Relaxed crystal structures

EuTiN2 (Pmmn), relaxed in r2SCAN:
{"group": "Pmmn", "origin": 2, "cell": {"a": 3.644, "b": 3.998, "c": 7.587}, "sites": [["Eu", "2a", 0.25, 0.25, 0.1581], ["Ti", "2a", 0.25, 0.25, 0.5868], ["N", "2a", 0.25, 0.25, 0.833], ["N", "2b", 0.25, 0.75, 0.5332]]}

InMoN2 (P-6m2), relaxed in r2SCAN:
{"group": "P-6m2", "cell": {"a": 2.958, "c": 6.795}, "sites": [["Mo", "1a", 0, 0, 0], ["In", "1d", "1/3", "2/3", 0.5], ["N", "2h", "1/3", "2/3", 0.1738]]}

InTaN2 (P-6m2), relaxed in r2SCAN:
{"group": "P-6m2", "cell": {"a": 3.066, "c": 6.808}, "sites": [["Ta", "1a", 0, 0, 0], ["In", "1d", "1/3", "2/3", 0.5], ["N", "2h", "1/3", "2/3", 0.1725]]}

InTaN2 (R-3m), relaxed in r2SCAN:
{"group": "R-3m", "cell": {"a": 3.111, "c": 20.303}, "sites": [["In", "3a", 0, 0, 0], ["Ta", "3b", 0, 0, 0.5], ["N", "6c", 0, 0, 0.1137]]}

MgNbN2 (C2/m), relaxed in r2SCAN:
{"group": "C2/m", "cell": {"a": 13.602, "b": 3.053, "c": 6.249, "beta": 105.27}, "sites": [["Mg", "2a", 0, 0, 0], ["Mg", "4i", 0.6668, 0, 0.3311], ["Nb", "2c", 0, 0, 0.5], ["Nb", "4i", 0.6636, 0, 0.8274], ["N", "4i", 0.1694, 0, 0.0764], ["N", "4i", 0.1667, 0, 0.5861], ["N", "4i", 0.4992, 0, 0.2508]]}

ScZrN2 (R-3m), relaxed in HSE06:
{"group": "R-3m", "cell": {"a": 3.197, "c": 15.693}, "sites": [["Sc", "3a", 0, 0, 0], ["Zr", "3b", 0, 0, 0.5], ["N", "6c", 0, 0, 0.2502]]}
